Relaxed point defects in GeSr3O (Pnma)

Each is one defect in a periodic cell, named by the atoms that it adds and removes. Nearby atoms may have rearranged, and its site needn't be the most stable one. Unless it was free, the lattice is the bulk crystal's, which may come from another functional.

Ge in place of one O atom (Ge13O11Sr36, charge -1, atomic moments summing to 0.5 μB), relaxed in r2SCAN+rVV10:
60
Lattice="7.1092 0 -7.1095 0 -10.06 0 -14.2183 0 -7.1095" pbc="T T T"
Sr -5.638 -0.535 -13.025
Sr -5.481 -4.544 -12.611
Sr -7.26 -7.36 -11.479
Ge -10.535 -7.486 -10.693
O -7.109 -5.028 -10.664
Ge -7.107 0.001 -10.665
O -0.008 -10.055 -10.639
Ge -3.205 -7.418 -10.62
O 0.043 -5.023 -10.623
Ge -3.678 -2.569 -10.631
Sr 0.055 -2.515 -10.324
Sr -6.957 -2.696 -9.846
Sr 2.025 -9.772 -9.162
Sr -4.823 -9.526 -9.087
Sr -5.118 -5.476 -9.072
Sr 1.943 -5.357 -9.061
Sr -8.734 -5.511 -8.714
Sr -1.585 -5.266 -8.704
Sr -1.457 -9.791 -8.581
Sr -8.578 -9.523 -8.305
Sr 3.502 -2.553 -7.612
Sr -10.415 -2.525 -7.615
Sr -3.521 -2.502 -7.473
Ge 6.821 -2.673 -7.237
O 3.482 -0.029 -7.185
O -10.663 -10.057 -7.109
Ge 0.154 -7.522 -7.114
O -10.663 -5.028 -7.108
O -3.53 -5.02 -7.096
O 3.53 -5.037 -7.122
Ge -0.153 -2.537 -7.104
O -3.481 -10.028 -7.032
Ge -6.821 -7.385 -6.98
Ge -7.301 -2.524 -6.801
Sr 3.521 -7.555 -6.745
Sr -10.908 -7.531 -6.602
Sr -3.5 -7.503 -6.607
Sr 1.457 -0.266 -5.637
Sr -5.573 -0.233 -5.56
Sr 1.587 -4.789 -5.514
Sr -5.486 -4.738 -5.49
Sr -9.012 -4.793 -5.16
Sr -1.942 -4.699 -5.157
Sr 5.119 -4.581 -5.147
Sr 4.823 -0.531 -5.131
Sr -2.024 -0.285 -5.055
Sr -9.2 -0.291 -4.987
Sr -7.149 -7.541 -3.891
Sr -0.052 -7.541 -3.894
O -0.04 -5.033 -3.595
Ge 3.207 -2.64 -3.601
Ge -3.714 -2.511 -3.627
O 0.01 -0.001 -3.578
Ge -3.393 -7.546 -3.48
Sr 0.042 -2.516 -3.216
Sr 2.093 -9.765 -2.122
Sr 1.907 -5.265 -1.948
Sr -1.623 -5.319 -1.619
Sr -1.536 -9.822 -1.548
Ge 0.191 -7.533 -0.303

Ge in place of one Sr atom (Ge13O12Sr35, charge -2), loosely relaxed in r2SCAN+rVV10:
60
Lattice="7.1092 0 -7.1095 0 -10.06 0 -14.2183 0 -7.1095" pbc="T T T"
Sr -5.711 -0.25 -12.716
Sr -5.57 -4.78 -12.64
Sr -8.998 -4.813 -12.218
Ge -3.609 -2.606 -10.91
Sr -6.852 -7.753 -10.794
O -7.504 -0.031 -10.825
Ge -3.353 -7.592 -10.594
Ge -10.589 -7.507 -10.602
O -7.062 -5.022 -10.634
O -0.002 -5.04 -10.639
Sr 0.033 -2.511 -10.354
Sr -6.814 -2.267 -10.216
Ge -4.307 -0.001 -9.883
Sr 2.022 -9.835 -9.168
Sr -12.171 -9.805 -9.117
Sr 1.927 -5.259 -9.02
Sr -5.181 -5.183 -9.042
Sr -8.732 -5.229 -8.773
Sr -1.602 -5.239 -8.67
Sr -8.515 -9.804 -8.606
Sr -1.513 -9.762 -8.511
Sr -3.621 -2.245 -7.663
Sr -10.61 -2.512 -7.434
Sr 3.612 -2.522 -7.449
O -3.582 -5.01 -7.153
O -10.651 -10.052 -7.113
O 3.477 -10.049 -7.141
Ge -14.103 -7.498 -7.071
Ge 0.171 -7.472 -7.124
O -10.699 -5.042 -7.121
O 3.557 -5.029 -7.073
Ge 6.937 -2.557 -7.1
Ge -0.141 -2.537 -7.111
Sr -3.781 -7.707 -7.009
Ge -7.114 -7.398 -7.036
Ge -7.292 -2.613 -7.031
Sr -10.696 -7.552 -6.803
Sr 3.492 -7.531 -6.704
O -3.397 -0.01 -6.702
Sr -5.634 -0.232 -5.725
Sr 1.451 -0.268 -5.586
Sr -5.466 -4.751 -5.507
Sr 1.608 -4.75 -5.467
Sr -9.005 -4.872 -5.224
Sr -2.006 -4.765 -5.213
Sr -9.123 -0.2 -5.083
Sr 4.882 -0.274 -5.049
Sr -2.075 -0.295 -4.863
Sr -7.073 -7.553 -3.856
Sr -0.076 -7.536 -3.936
O -0.044 -5.032 -3.56
Ge 3.315 -2.578 -3.567
O -7.095 -0.003 -3.562
O 0.027 -10.043 -3.478
Ge -3.451 -7.507 -3.536
Ge -3.707 -2.588 -3.5
Sr 0.027 -2.524 -3.148
Sr 1.904 -5.292 -1.933
Sr -1.652 -5.308 -1.615
Sr -1.525 -9.769 -1.451

Ge in place of one Sr atom (Ge13O12Sr35, charge -4), loosely relaxed in r2SCAN+rVV10:
60
Lattice="7.1092 0 -7.1095 0 -10.06 0 -14.2183 0 -7.1095" pbc="T T T"
Sr -5.571 -4.876 -12.817
Sr -5.568 -0.153 -12.836
Ge -4.448 -7.544 -11.677
Sr -7.438 -7.542 -11.259
Ge -3.644 -2.509 -10.828
O -7.217 -10.055 -10.713
O -7.215 -5.03 -10.732
Sr -7.01 -2.516 -10.389
Ge -2.719 -7.548 -9.876
Sr -5.067 -9.59 -9.306
Sr -5.038 -5.493 -9.273
Sr 1.985 -4.968 -9.176
Sr 1.981 -0.069 -9.183
Sr -12.153 -9.584 -9.009
Sr -12.164 -5.512 -8.989
Sr -8.675 -5.356 -8.677
Sr -1.445 -10.002 -8.626
Sr -8.675 -9.719 -8.647
Sr -1.45 -5.099 -8.65
Sr -3.713 -2.508 -7.594
Sr -10.389 -2.522 -7.332
Sr 3.507 -2.515 -7.322
O 3.519 -4.997 -7.166
O -10.634 -4.905 -7.226
Ge -7.1 -2.503 -7.2
O -10.64 -0.14 -7.231
O 3.509 -0.035 -7.158
Ge -6.864 -7.535 -7.112
Sr 3.503 -7.547 -7.077
O -3.49 -4.961 -7.092
Ge 0.012 -2.526 -7.108
Ge 6.881 -2.518 -7.092
O -3.492 -0.067 -7.08
Ge 0.155 -7.55 -7.04
Sr -3.375 -7.547 -6.769
Sr -5.568 -4.867 -5.671
Sr -5.566 -0.156 -5.669
Sr 1.614 -4.986 -5.489
Sr 1.598 -0.062 -5.495
Sr -9.296 -9.603 -5.188
Sr -9.292 -5.524 -5.23
Sr 5.099 -4.752 -5.168
Sr -1.946 -4.654 -5.161
Sr 5.092 -0.273 -5.152
Sr -1.957 -0.358 -5.144
Sr -0.189 -7.549 -3.815
Ge 3.571 -7.546 -3.764
Sr -7.44 -2.517 -3.77
Sr -6.812 -7.544 -3.654
O -7.036 -5.003 -3.624
Ge -3.601 -2.523 -3.556
Ge 3.461 -2.514 -3.598
O -7.053 -0.027 -3.628
Ge -3.487 -7.562 -3.51
O 0.018 -5.016 -3.547
O 0.016 -0.023 -3.54
Sr 0.302 -2.52 -3.169
Sr -1.589 -9.953 -1.604
Sr -1.602 -5.14 -1.633
Ge -0.174 -7.548 -0.236

Ge in place of one Sr atom (Ge13O12Sr35, charge -1, atomic moments summing to 0.4 μB), relaxed in r2SCAN+rVV10:
60
Lattice="7.1092 0 -7.1095 0 -10.06 0 -14.2183 0 -7.1095" pbc="T T T"
Sr -5.69 -0.231 -12.737
Sr -5.551 -4.75 -12.619
Sr -9.01 -4.757 -12.236
Sr -7.005 -7.685 -10.879
Ge -3.596 -2.527 -10.799
O -7.428 -0.032 -10.841
Ge -3.402 -7.665 -10.59
Ge -10.548 -7.492 -10.611
O -7.069 -5.002 -10.636
O -0.025 -5.04 -10.628
Sr 0.066 -2.498 -10.364
Sr -6.855 -2.317 -10.206
Ge -4.448 -9.931 -9.795
Sr -12.151 -9.799 -9.151
Sr 2.036 -9.815 -9.169
Sr -5.241 -5.263 -8.986
Sr 1.921 -5.29 -9.005
Sr -8.762 -5.216 -8.775
Sr -1.604 -5.228 -8.664
Sr -8.477 -9.796 -8.621
Sr -1.504 -9.841 -8.525
Sr -3.631 -2.345 -7.562
Sr -10.608 -2.491 -7.453
Sr 3.601 -2.525 -7.476
O 3.501 -10.057 -7.137
O -10.642 -10.046 -7.12
Ge -14.088 -7.49 -7.079
Ge 0.141 -7.504 -7.144
O -10.698 -5.023 -7.087
O -3.586 -5.014 -7.144
O 3.56 -5.036 -7.081
Ge -0.138 -2.561 -7.119
Ge 6.951 -2.547 -7.096
Ge -7.117 -7.39 -7.028
Ge -7.283 -2.622 -7.028
Sr -3.713 -7.674 -6.935
Sr -10.685 -7.548 -6.819
O -3.38 -0.025 -6.799
Sr 3.484 -7.544 -6.699
Sr -5.624 -0.206 -5.763
Sr 1.464 -0.282 -5.604
Sr -5.466 -4.791 -5.466
Sr 1.618 -4.742 -5.468
Sr -9.005 -4.825 -5.213
Sr -1.981 -4.775 -5.198
Sr -9.12 -0.215 -5.089
Sr 4.917 -0.317 -5.05
Sr -2.069 -0.297 -4.91
Sr -0.064 -7.543 -3.949
Sr -7.101 -7.561 -3.837
Ge -3.444 -7.503 -3.553
O -0.03 -5.036 -3.557
Ge 3.333 -2.586 -3.557
O -7.09 -0.002 -3.576
O 0.026 -10.046 -3.502
Ge -3.709 -2.596 -3.526
Sr 0.033 -2.517 -3.152
Sr 1.9 -5.292 -1.924
Sr -1.651 -5.318 -1.625
Sr -1.518 -9.757 -1.473

Ge in place of one Sr atom (Ge13O12Sr35, charge -3, atomic moments summing to 0.4 μB), loosely relaxed in r2SCAN+rVV10:
60
Lattice="7.1092 0 -7.1095 0 -10.06 0 -14.2183 0 -7.1095" pbc="T T T"
Sr -5.553 -4.808 -12.804
Sr -5.56 -0.203 -12.832
Ge -4.408 -7.547 -11.678
Sr -7.36 -7.543 -11.269
Ge -3.633 -2.514 -10.791
O -7.177 -10.044 -10.722
O -7.184 -5.037 -10.73
Sr -7.048 -2.515 -10.366
Ge -2.753 -7.55 -9.894
Sr -5.07 -9.682 -9.277
Sr -5.058 -5.426 -9.262
Sr 1.97 -5.011 -9.153
Sr 1.992 -0.026 -9.168
Sr -12.163 -9.588 -9.015
Sr -12.184 -5.531 -8.991
Sr -8.68 -9.662 -8.66
Sr -8.69 -5.414 -8.688
Sr -1.444 -10.018 -8.615
Sr -1.447 -5.077 -8.625
Sr -3.714 -2.516 -7.548
Sr -10.388 -2.512 -7.437
Sr 3.495 -2.514 -7.315
O 3.522 -5.001 -7.162
O -10.641 -4.908 -7.215
Ge -7.108 -2.52 -7.181
O -10.639 -0.124 -7.22
O 3.522 -0.029 -7.159
Ge -6.838 -7.534 -7.102
Ge 0.15 -7.549 -7.056
Sr 3.521 -7.546 -7.074
O -3.499 -4.973 -7.107
Ge -0.002 -2.523 -7.116
Ge 6.876 -2.514 -7.095
O -3.509 -0.058 -7.11
Sr -3.381 -7.548 -6.799
Sr -5.558 -4.886 -5.653
Sr -5.572 -0.142 -5.661
Sr 1.623 -4.981 -5.481
Sr 1.602 -0.071 -5.502
Sr -9.279 -9.736 -5.17
Sr -9.273 -5.367 -5.204
Sr 5.114 -4.754 -5.174
Sr -1.944 -4.644 -5.157
Sr 5.095 -0.263 -5.151
Sr -1.964 -0.371 -5.141
Sr -0.223 -7.549 -3.825
Ge 3.602 -7.532 -3.792
Sr -6.864 -7.551 -3.66
Sr -7.392 -2.517 -3.737
O -7.083 -5.019 -3.624
O 0.016 -5.025 -3.552
Ge -3.671 -2.53 -3.559
Ge 3.48 -2.512 -3.616
O -7.073 -0.022 -3.62
O 0.015 -0.012 -3.554
Ge -3.518 -7.551 -3.538
Sr 0.308 -2.518 -3.189
Sr -1.58 -9.966 -1.611
Sr -1.603 -5.13 -1.634
Ge -0.151 -7.547 -0.229

Ge in place of one Sr atom (Ge13O12Sr35, charge +1, atomic moments summing to 0.4 μB), relaxed in r2SCAN+rVV10:
60
Lattice="7.1092 0 -7.1095 0 -10.06 0 -14.2183 0 -7.1095" pbc="T T T"
Sr -5.469 -4.561 -12.591
Sr -5.472 -0.461 -12.599
Sr -9.077 -4.821 -12.229
Sr -9.084 -0.22 -12.219
Sr -7.013 -7.54 -11.09
Ge -3.676 -7.546 -10.966
Ge -3.615 -2.508 -10.701
O -7.144 -10.04 -10.626
O -7.132 -5.044 -10.635
Sr -0.15 -2.518 -10.47
Sr -7.266 -2.513 -10.232
Sr 1.957 -9.968 -9.079
Sr 1.953 -5.125 -9.073
Sr -5.236 -9.892 -9.016
Sr -12.185 -9.662 -9.002
Sr -12.172 -5.448 -8.984
Sr -5.207 -5.224 -9.02
Sr -1.577 -9.85 -8.709
Sr -8.788 -5.558 -8.656
Sr -1.565 -5.242 -8.705
Sr -8.804 -9.504 -8.646
Sr -10.426 -2.512 -7.616
Sr -3.471 -2.519 -7.489
Sr 3.67 -2.517 -7.446
Ge 0.039 -7.554 -7.194
Ge -0.084 -2.523 -7.167
O -3.517 -10.055 -7.113
O 3.556 -10.057 -7.12
Ge -13.911 -7.535 -7.11
Ge -6.757 -7.534 -7.145
O -3.511 -5.043 -7.12
O 3.562 -5.036 -7.118
O -10.678 -4.855 -7.13
Ge -7.159 -2.522 -7.078
O -10.685 -0.176 -7.13
Ge 6.925 -2.514 -7.047
Sr 3.302 -7.546 -6.883
Sr -3.512 -7.547 -6.606
Ge -11.371 -7.544 -6.341
Sr -5.481 -4.722 -5.506
Sr 1.632 -4.708 -5.464
Sr -5.484 -0.314 -5.513
Sr 1.617 -0.329 -5.48
Sr -9.11 -4.989 -5.265
Sr -9.107 -0.036 -5.26
Sr -1.908 -4.702 -5.137
Sr -1.923 -0.33 -5.123
Sr -0.036 -7.549 -4.01
Sr -6.921 -7.55 -3.882
Ge 3.691 -7.534 -3.726
Ge 3.426 -2.511 -3.665
O -7.133 -10.037 -3.599
O -7.127 -5.063 -3.592
Ge -3.666 -2.521 -3.579
O 0.031 -10.054 -3.516
O 0.031 -5.047 -3.519
Ge -3.395 -7.553 -3.42
Sr 0.144 -2.522 -3.067
Sr -1.579 -9.795 -1.583
Sr -1.582 -5.302 -1.593

Sr in place of one O atom (Ge12O11Sr37, charge +2, atomic moments summing to 0.8 μB), loosely relaxed in r2SCAN+rVV10:
60
Lattice="7.1092 0 -7.1095 0 -10.06 0 -14.2183 0 -7.1095" pbc="T T T"
Sr -5.559 -0.416 -13.145
Sr -5.553 -4.411 -12.687
Sr -7.116 -7.224 -11.526
Sr -7.107 -10.058 -10.675
O -0.007 -10.035 -10.661
O -7.109 -5.026 -10.664
Ge -4.047 -2.35 -10.702
Ge -10.168 -7.701 -10.63
Ge -3.227 -7.432 -10.632
Sr 0.16 -2.511 -10.325
Sr -7.101 -2.827 -9.8
Sr 2.028 -9.69 -9.186
Sr -5.046 -5.489 -9.089
Sr 1.969 -5.407 -9.116
Sr -4.704 -9.558 -8.964
Sr -1.367 -9.777 -8.554
Sr -8.664 -5.645 -8.643
Sr -1.492 -5.33 -8.639
Sr -8.652 -9.642 -8.191
Sr -10.416 -2.576 -7.656
Sr 3.385 -2.559 -7.664
Sr -3.503 -2.522 -7.516
Ge -6.679 -7.564 -7.171
Ge -0.184 -2.534 -7.151
O 3.411 -0.027 -7.174
O -10.659 -10.057 -7.11
Ge 0.188 -7.522 -7.07
O -10.66 -5.027 -7.107
O -3.5 -5.013 -7.12
O 3.5 -5.042 -7.097
O -3.415 -10.03 -7.043
Ge 6.673 -2.495 -7.044
Ge -7.364 -2.522 -6.783
Sr 3.502 -7.534 -6.702
Sr -10.911 -7.478 -6.561
Sr -3.385 -7.497 -6.56
Sr 1.362 -0.273 -5.662
Sr 1.49 -4.732 -5.579
Sr -5.551 -0.268 -5.553
Sr -5.508 -4.757 -5.544
Sr 4.699 -0.501 -5.254
Sr -1.966 -4.654 -5.1
Sr 5.046 -4.567 -5.127
Sr -9.151 -4.655 -5.042
Sr -2.029 -0.365 -5.03
Sr -9.24 -0.309 -4.905
Sr -7.192 -7.532 -4.038
Sr -0.164 -7.542 -3.898
O -7.11 -5.031 -3.564
Ge 3.219 -2.628 -3.595
Ge -3.739 -2.529 -3.626
O 0.007 -0.017 -3.553
Ge -3.372 -7.532 -3.476
O 0.004 -5.023 -3.539
Sr 0.079 -2.52 -3.069
Sr 2.137 -9.747 -2.202
Sr 2.046 -5.403 -2.06
Sr -1.561 -9.792 -1.552
Sr -1.604 -5.298 -1.564
Ge 0.246 -7.537 -0.325

Sr in place of one O atom (Ge12O11Sr37, charge +4), loosely relaxed in r2SCAN+rVV10:
60
Lattice="7.1092 0 -7.1095 0 -10.06 0 -14.2183 0 -7.1095" pbc="T T T"
Sr -5.493 -0.476 -13.117
Sr -5.544 -4.468 -12.727
Sr -7.097 -7.192 -11.322
O -0.029 -10.039 -10.659
O -7.106 -5.029 -10.667
Ge -4.034 -2.36 -10.72
Sr -7.138 -0.002 -10.669
Ge -10.171 -7.709 -10.602
Ge -3.361 -7.517 -10.64
Sr 0.15 -2.502 -10.273
Sr -7.103 -2.866 -10.009
Sr 2.012 -9.651 -9.197
Sr -12.14 -5.439 -9.181
Sr 1.954 -5.401 -9.131
Sr -5.043 -5.443 -9.038
Sr -4.73 -9.637 -8.871
Sr -8.67 -5.591 -8.613
Sr -1.502 -5.32 -8.623
Sr -1.373 -9.773 -8.536
Sr -8.716 -9.57 -8.189
Sr -10.395 -2.565 -7.653
Sr 3.382 -2.556 -7.689
Sr -3.503 -2.533 -7.488
Ge -14.055 -7.626 -7.222
Ge -6.705 -7.563 -7.175
O 3.394 -0.025 -7.216
Ge 0.185 -7.508 -7.094
O -10.657 -5.03 -7.108
O -3.504 -5.018 -7.107
O 3.509 -5.041 -7.113
Ge -0.187 -2.544 -7.125
O -10.663 0.001 -7.107
O -3.404 -10.034 -7.011
Ge 6.699 -2.481 -7.035
Ge -7.272 -2.422 -7
Sr 3.498 -7.526 -6.728
Sr -10.934 -7.491 -6.56
Sr -3.384 -7.504 -6.536
Sr 1.366 -0.267 -5.683
Sr 1.499 -4.739 -5.606
Sr -5.513 -4.735 -5.542
Sr -5.523 -0.243 -5.5
Sr 4.711 -0.424 -5.358
Sr 5.048 -4.615 -5.182
Sr -1.954 -4.661 -5.084
Sr -9.181 -4.617 -5.029
Sr -2.016 -0.392 -5.025
Sr -9.228 -0.29 -4.894
Sr -0.155 -7.558 -3.95
Sr -7.236 -7.53 -4.029
O -7.169 -5.017 -3.601
Ge -3.764 -2.541 -3.641
Ge 3.355 -2.543 -3.589
O 0.029 -0.021 -3.554
Ge -3.345 -7.512 -3.462
O 0.069 -5.041 -3.509
Sr 0.13 -2.53 -3.067
Sr 2.122 -9.769 -2.205
Sr -1.586 -9.804 -1.605
Sr -1.593 -5.321 -1.571

Sr in place of one O atom (Ge12O11Sr37, charge -2), relaxed in r2SCAN+rVV10:
60
Lattice="7.1092 0 -7.1095 0 -10.06 0 -14.2183 0 -7.1095" pbc="T T T"
Sr -5.685 -0.63 -13.194
Sr -5.52 -4.35 -12.636
Sr -7.088 -7.264 -11.686
Ge -10.191 -7.707 -10.709
O -7.109 -5.034 -10.671
Sr -7.11 -0.001 -10.673
O -0.025 -10.04 -10.612
Ge -3.172 -7.306 -10.568
O 0.028 -5 -10.594
Ge -4.023 -2.364 -10.631
Sr 0.109 -2.501 -10.313
Sr -7.132 -2.802 -9.658
Sr -12.009 -9.776 -9.31
Sr 2.044 -9.756 -9.169
Sr -4.76 -9.387 -9.07
Sr -5.123 -5.482 -9.079
Sr 1.976 -5.432 -9.092
Sr -8.699 -5.722 -8.71
Sr -1.423 -9.793 -8.554
Sr -1.546 -5.237 -8.648
Sr -8.536 -9.438 -8.152
Sr 3.489 -2.608 -7.686
Sr -10.333 -2.523 -7.735
Sr -3.627 -2.459 -7.501
O 3.485 -0.101 -7.189
Ge 0.212 -7.532 -7.119
O 3.538 -5.096 -7.145
O -10.665 -5.037 -7.119
O -3.533 -4.983 -7.091
Ge -0.215 -2.538 -7.109
O -10.664 -0.008 -7.12
O -3.481 -9.976 -7.048
Ge -6.719 -7.369 -6.876
Sr 3.633 -7.62 -6.733
Ge -7.374 -2.492 -6.636
Sr -10.995 -7.551 -6.503
Sr -3.502 -7.47 -6.542
Sr 1.428 -0.288 -5.684
Sr 1.551 -4.827 -5.595
Sr -5.619 -0.165 -5.57
Sr -5.523 -4.718 -5.49
Sr 5.126 -4.587 -5.153
Sr 4.758 -0.69 -5.161
Sr -9.107 -4.74 -5.111
Sr -1.977 -4.642 -5.141
Sr -2.047 -0.317 -5.063
Sr -9.32 -0.291 -4.927
Sr -0.111 -7.578 -3.912
Sr -7.198 -7.525 -3.863
Ge 3.168 -2.773 -3.67
Ge -3.765 -2.494 -3.669
O -0.024 -5.078 -3.647
O 0.027 -0.038 -3.628
Ge -3.351 -7.582 -3.454
Sr 0.087 -2.552 -3.27
Sr 1.989 -5.336 -2.01
Sr -1.49 -9.906 -1.561
Sr -1.582 -5.358 -1.64
Ge 0.262 -7.585 -0.481
Ge -0.396 -2.701 -0.256

Sr in place of one O atom (Ge12O11Sr37, charge +3, atomic moments summing to 0.4 μB), relaxed in r2SCAN+rVV10:
60
Lattice="7.1092 0 -7.1095 0 -10.06 0 -14.2183 0 -7.1095" pbc="T T T"
Sr -5.516 -0.464 -13.13
Sr -5.544 -4.455 -12.706
Sr -7.063 -7.213 -11.34
Sr -7.107 -10.057 -10.671
O -7.109 -5.026 -10.662
Ge -4.06 -2.334 -10.735
Ge -10.159 -7.72 -10.591
Ge -3.224 -7.381 -10.626
Sr 0.172 -2.488 -10.31
Sr -7.158 -2.839 -9.985
Sr 2.024 -9.682 -9.178
Sr -5.032 -5.403 -9.064
Sr 1.961 -5.417 -9.112
Sr -4.677 -9.535 -8.991
Sr -8.675 -5.599 -8.621
Sr -1.486 -5.305 -8.638
Sr -1.353 -9.764 -8.549
Sr -8.698 -9.593 -8.204
Sr -10.404 -2.572 -7.672
Sr 3.368 -2.568 -7.64
Sr -3.505 -2.5 -7.542
Ge -14.046 -7.611 -7.247
Ge -6.669 -7.556 -7.215
Ge -0.189 -2.543 -7.156
O 3.409 -0.038 -7.158
O -10.661 -10.058 -7.109
O -3.408 -10.018 -7.059
Ge 0.187 -7.515 -7.064
O 3.5 -5.066 -7.105
O -10.664 -5.027 -7.108
O -3.495 -4.989 -7.112
Ge 6.666 -2.503 -7.003
Ge -7.284 -2.446 -6.97
Sr 3.497 -7.557 -6.674
Sr -3.369 -7.488 -6.579
Sr -10.92 -7.482 -6.548
Sr 1.35 -0.286 -5.672
Sr 1.487 -4.759 -5.582
Sr -5.502 -4.722 -5.558
Sr -5.536 -0.228 -5.564
Sr 4.675 -0.524 -5.225
Sr 5.031 -4.651 -5.148
Sr -1.96 -4.643 -5.1
Sr -9.153 -4.611 -5.041
Sr -2.024 -0.371 -5.035
Sr -9.218 -0.288 -4.909
Sr -7.193 -7.511 -4.062
Sr -0.175 -7.563 -3.913
O -7.113 -10.021 -3.564
O -7.115 -4.994 -3.601
Ge 3.218 -2.677 -3.598
Ge -3.74 -2.528 -3.619
Ge -3.372 -7.531 -3.489
O 0.01 -5.059 -3.506
O 0.006 -0.03 -3.543
Sr 0.081 -2.541 -3.046
Sr 2.115 -9.771 -2.198
Sr 2.048 -5.447 -2.066
Sr -1.611 -5.335 -1.558
Sr -1.573 -9.831 -1.543

Sr in place of one O atom (Ge12O11Sr37, charge +1, atomic moments summing to 1.2 μB), relaxed in r2SCAN+rVV10:
60
Lattice="7.1092 0 -7.1095 0 -10.06 0 -14.2183 0 -7.1095" pbc="T T T"
Sr -5.612 -0.518 -13.183
Sr -5.53 -4.431 -12.678
Sr -7.099 -7.235 -11.512
Ge -10.185 -7.69 -10.653
O -7.107 -5.028 -10.662
Ge -4.035 -2.361 -10.676
Sr -7.105 -0.004 -10.68
O -0.032 -10.038 -10.628
Ge -3.25 -7.393 -10.6
O -0.007 -5.007 -10.63
Sr 0.113 -2.501 -10.298
Sr -7.121 -2.82 -9.81
Sr 2.025 -9.715 -9.167
Sr 1.965 -5.413 -9.097
Sr -4.763 -9.479 -8.956
Sr -5.087 -5.457 -9.05
Sr -8.687 -5.626 -8.651
Sr -1.527 -5.289 -8.628
Sr -1.414 -9.778 -8.546
Sr -8.595 -9.539 -8.159
Sr -10.391 -2.553 -7.664
Sr 3.453 -2.58 -7.681
Sr -3.563 -2.492 -7.5
Ge 6.736 -2.616 -7.216
O 3.461 -0.057 -7.193
O -10.659 -10.058 -7.113
Ge 0.193 -7.521 -7.098
O 3.532 -5.064 -7.125
O -10.663 -5.028 -7.109
O -3.522 -4.993 -7.093
Ge -0.203 -2.531 -7.116
O -3.46 -9.998 -7.025
Ge -6.744 -7.439 -6.992
Ge -7.341 -2.485 -6.792
Sr 3.552 -7.564 -6.713
Sr -10.928 -7.503 -6.556
Sr -3.461 -7.477 -6.534
Sr 1.413 -0.271 -5.677
Sr 1.531 -4.769 -5.597
Sr -5.532 -4.728 -5.517
Sr -5.582 -0.218 -5.528
Sr 4.754 -0.579 -5.26
Sr 5.086 -4.597 -5.157
Sr -9.118 -4.681 -5.073
Sr -1.966 -4.646 -5.11
Sr -2.027 -0.339 -5.047
Sr -9.268 -0.295 -4.91
Sr -0.118 -7.555 -3.92
Sr -7.212 -7.524 -3.929
Ge -3.764 -2.509 -3.655
O 0.015 -5.049 -3.591
Ge 3.243 -2.665 -3.619
O 0.035 -0.018 -3.591
Ge -3.349 -7.546 -3.451
Sr 0.099 -2.533 -3.173
Sr 2.165 -9.756 -2.203
Sr 2.009 -5.377 -2.032
Sr -1.527 -9.838 -1.585
Sr -1.575 -5.326 -1.601
Ge 0.23 -7.576 -0.313

Sr in place of one O atom (Ge12O11Sr37, charge -1, atomic moments summing to 0.5 μB), relaxed in r2SCAN+rVV10:
60
Lattice="7.1092 0 -7.1095 0 -10.06 0 -14.2183 0 -7.1095" pbc="T T T"
Sr -5.682 -0.572 -13.177
Sr -5.539 -4.398 -12.657
Sr -7.064 -7.29 -11.589
Ge -10.184 -7.701 -10.687
O -7.113 -5.037 -10.668
Ge -4.03 -2.373 -10.66
Sr -7.108 -0.005 -10.667
O -0.031 -10.036 -10.619
Ge -3.197 -7.316 -10.577
O 0.016 -4.997 -10.605
Sr 0.112 -2.495 -10.327
Sr -7.16 -2.78 -9.758
Sr -12.013 -9.777 -9.308
Sr 2.04 -9.746 -9.168
Sr -4.784 -9.397 -9.056
Sr -5.119 -5.448 -9.073
Sr 1.976 -5.441 -9.096
Sr -8.687 -5.678 -8.677
Sr -1.436 -9.789 -8.556
Sr -1.543 -5.252 -8.635
Sr -8.54 -9.5 -8.165
Sr 3.487 -2.603 -7.675
Sr -10.363 -2.54 -7.707
Sr -3.624 -2.455 -7.519
O 3.482 -0.096 -7.178
O -3.486 -9.979 -7.052
Ge 0.202 -7.537 -7.119
O 3.535 -5.095 -7.141
O -10.669 -5.033 -7.115
O -3.537 -4.975 -7.091
Ge -0.203 -2.535 -7.119
O -10.664 -0.006 -7.115
Ge -6.73 -7.399 -6.919
Sr 3.622 -7.618 -6.725
Ge -7.366 -2.501 -6.726
Sr -3.486 -7.469 -6.563
Sr -10.956 -7.528 -6.529
Sr 1.433 -0.281 -5.675
Sr 1.541 -4.829 -5.597
Sr -5.625 -0.182 -5.573
Sr -5.541 -4.729 -5.509
Sr 5.123 -4.623 -5.163
Sr 4.786 -0.677 -5.175
Sr -9.106 -4.712 -5.103
Sr -1.973 -4.641 -5.137
Sr -2.038 -0.327 -5.065
Sr -9.307 -0.296 -4.93
Sr -0.11 -7.576 -3.913
Sr -7.21 -7.522 -3.887
Ge 3.199 -2.763 -3.658
Ge -3.765 -2.501 -3.666
O -0.015 -5.076 -3.625
O 0.032 -0.034 -3.612
Ge -3.344 -7.576 -3.463
Sr 0.101 -2.549 -3.246
Sr 2.001 -5.373 -2.027
Sr -1.496 -9.893 -1.555
Sr -1.576 -5.35 -1.619
Ge 0.258 -7.577 -0.403
Ge -0.381 -2.677 -0.215
